Relaxed point defects in CuZn2InS4 (I-42m)

Each is one defect in a periodic cell, named by the atoms that it adds and removes. Nearby atoms may have rearranged, and its site needn't be the most stable one. Unless it was free, the lattice is the bulk crystal's, which may come from another functional.

Li in place of one In atom (Cu6In5LiS24Zn12, charge -2), relaxed in r2SCAN:
48
Lattice="2.7268 -8.1805 -5.4791 2.7268 8.1805 -5.4791 8.1805 -2.7268 5.4791" pbc="T T T"
Zn 5.531 -2.675 -8.166
Zn 8.114 -0.064 -8.172
Zn 5.394 2.671 -8.159
S 4.022 -4.016 -6.896
S 6.844 -1.387 -6.839
S 4.069 1.383 -6.842
In 5.453 -5.448 -5.476
Cu 2.766 -2.693 -5.453
Cu 8.138 -2.706 -5.512
Li 5.458 -0.001 -5.482
In 10.881 -0.002 -5.454
Cu 2.77 2.685 -5.503
Cu 8.15 2.684 -5.452
In 5.456 5.421 -5.478
Cu 2.724 8.172 -5.473
S 4.016 -6.886 -4.075
S 6.89 -4.015 -4.063
S 12.341 -4.027 -4.062
S 9.459 -1.456 -4.069
S 4.068 -1.387 -4.12
S 6.849 1.382 -4.115
S 4.01 4.003 -4.062
Zn 5.384 -2.674 -2.79
Zn 2.796 -0.066 -2.786
Zn 8.132 0.049 -2.8
Zn 5.514 2.664 -2.803
Zn 8.178 -5.449 -2.735
Zn 10.961 -2.658 -2.693
Zn 10.911 2.71 -2.74
Zn 8.172 5.442 -2.738
S 9.607 -9.609 -1.405
S 6.745 -6.757 -1.423
S 4.171 -4.171 -1.416
S 9.625 -4.164 -1.416
S 1.297 -1.299 -1.409
S 6.755 -1.304 -1.414
S 4.159 1.301 -1.406
S 9.623 1.273 -1.406
S 6.738 4.155 -1.407
In 8.196 -2.722 -0.005
Cu 5.455 -0.006 -0.012
In 8.198 2.733 -0.014
S 9.627 -6.746 1.399
S 6.746 -4.168 1.402
S 4.163 -1.294 1.406
S 9.628 -1.298 1.424
S 6.747 1.29 1.4
Zn 8.193 0 2.738

Li in place of one In atom (Cu6In5LiS24Zn12), relaxed in r2SCAN:
48
Lattice="2.7268 -8.1805 -5.4791 2.7268 8.1805 -5.4791 8.1805 -2.7268 5.4791" pbc="T T T"
Zn 5.534 -2.692 -8.268
Zn 8.107 -0.065 -8.218
Zn 5.392 2.673 -8.218
S 4.07 -4.014 -6.928
S 6.887 -1.467 -6.936
S 3.988 1.463 -6.937
Li 5.402 -0.041 -5.99
Cu 8.167 -2.747 -5.575
In 10.887 0.009 -5.483
In 5.457 5.436 -5.453
In 5.385 -5.343 -5.33
S 3.975 -6.902 -4.074
S 12.349 -4.032 -4.125
S 9.427 -1.454 -4.141
S 3.994 3.955 -4.132
S 6.922 -3.932 -4.033
S 4.693 -0.76 -3.818
S 6.201 0.744 -3.849
Zn 10.976 -2.633 -2.808
Zn 8.189 -5.418 -2.747
Zn 8.137 -0.149 -2.692
Zn 5.3 2.659 -2.683
Zn 10.903 2.683 -2.728
Zn 8.129 5.445 -2.726
Zn 5.613 -2.62 -2.619
Zn 2.813 0.12 -2.579
S 6.744 -6.761 -1.466
S 4.141 -4.075 -1.522
S 9.64 -4.09 -1.457
S 1.335 -1.31 -1.455
S 9.556 1.253 -1.469
S 6.709 4.076 -1.475
S 9.594 -9.631 -1.417
S 6.844 -1.321 -1.169
S 4.125 1.369 -1.161
Cu 10.611 -5.74 -0.35
Cu 5.756 -5.096 -0.368
Cu 10.868 -0.041 -0.058
In 8.172 2.707 -0.024
In 8.288 -2.805 0.137
Cu 5.475 0.014 0.094
S 9.636 -6.71 1.38
S 6.706 -4.217 1.442
S 4.161 -1.301 1.415
S 9.686 -1.297 1.476
S 6.769 1.305 1.456
Zn 8.193 -0.023 2.761
Cu 8.198 -2.749 5.436

Li in place of one In atom (Cu6In5LiS24Zn12, charge +2), loosely relaxed in r2SCAN:
48
Lattice="2.7268 -8.1805 -5.4791 2.7268 8.1805 -5.4791 8.1805 -2.7268 5.4791" pbc="T T T"
Zn 5.484 -2.643 -8.2
Zn 8.128 -0.052 -8.211
Zn 5.348 2.581 -8.178
S 4.001 -3.985 -6.924
S 6.849 -1.392 -6.884
S 4.02 1.332 -6.825
Cu 8.148 -2.622 -5.541
Cu 8.199 2.617 -5.496
Cu 2.794 2.705 -5.529
In 5.35 -5.395 -5.427
Li 5.561 0.07 -5.429
In 5.442 5.433 -5.436
S 3.976 -6.915 -4.077
S 6.966 -4.076 -4.105
S 12.33 -4.005 -4.096
S 9.444 -1.394 -4.089
S 6.83 1.556 -4.11
S 3.961 4.022 -4.068
S 4.758 -1.149 -3.39
Zn 8.125 0.148 -2.893
Zn 8.202 -5.579 -2.834
Zn 10.959 -2.627 -2.775
Zn 5.454 2.766 -2.753
Zn 5.478 -3.222 -2.656
Zn 10.894 2.662 -2.699
Zn 2.866 0.026 -2.527
S 6.294 -1.079 -1.859
S 6.767 -6.761 -1.457
S 9.569 -4.126 -1.538
S 9.646 -9.631 -1.437
S 1.304 -1.318 -1.425
S 9.59 1.219 -1.402
S 6.72 4.215 -1.397
S 4.066 -4.332 -1.326
S 4.154 1.461 -1.293
Cu 10.512 -5.723 -0.336
Cu 5.462 0.016 -0.062
In 8.195 -8.191 -0.014
In 8.18 2.743 -0.017
In 8.428 -2.999 0.255
S 9.645 -6.744 1.433
S 6.704 -4.225 1.425
S 4.18 -1.268 1.374
S 6.805 1.196 1.35
S 9.75 -1.365 1.451
Zn 5.422 -2.694 2.739
Zn 8.248 -0.043 2.721
Cu 8.183 -2.758 5.445

Li in place of one In atom (Cu6In5LiS24Zn12, charge +1, atomic moments summing to 0.9 μB), relaxed in r2SCAN:
48
Lattice="2.7268 -8.1805 -5.4791 2.7268 8.1805 -5.4791 8.1805 -2.7268 5.4791" pbc="T T T"
Zn 5.523 -2.709 -8.269
Zn 8.127 -0.058 -8.229
Zn 5.399 2.697 -8.227
S 6.902 -1.478 -6.952
S 3.974 1.477 -6.957
S 4.07 -4.012 -6.923
Li 5.4 -0.041 -5.979
Cu 8.169 -2.75 -5.588
In 5.467 5.443 -5.463
In 5.379 -5.355 -5.331
S 3.968 -6.907 -4.062
S 12.352 -4.024 -4.116
S 9.42 -1.435 -4.147
S 4.006 3.951 -4.135
S 6.912 -3.938 -4.026
S 4.695 -0.758 -3.815
S 6.202 0.748 -3.848
Zn 10.946 -2.642 -2.812
Zn 8.193 -5.423 -2.746
Zn 8.117 -0.152 -2.686
Zn 5.296 2.644 -2.676
Zn 10.909 2.69 -2.734
Zn 8.137 5.45 -2.735
Zn 5.61 -2.614 -2.613
Zn 2.821 0.117 -2.574
S 6.74 -6.758 -1.468
S 4.145 -4.08 -1.52
S 9.64 -4.094 -1.457
S 1.329 -1.306 -1.453
S 9.557 1.253 -1.473
S 6.711 4.076 -1.479
S 9.599 -9.638 -1.417
S 6.839 -1.322 -1.162
S 4.126 1.364 -1.154
Cu 5.753 -5.102 -0.36
Cu 10.615 -5.734 -0.344
Cu 10.869 -0.035 -0.077
In 8.17 -8.163 -0.016
Cu 0.022 -0.018 -0.044
In 8.171 2.709 0.001
In 8.279 -2.812 0.14
Cu 5.478 0.016 0.099
S 9.635 -6.706 1.378
S 6.701 -4.224 1.445
S 4.165 -1.302 1.412
S 9.685 -1.305 1.482
S 6.773 1.302 1.46
Zn 8.199 -0.02 2.766
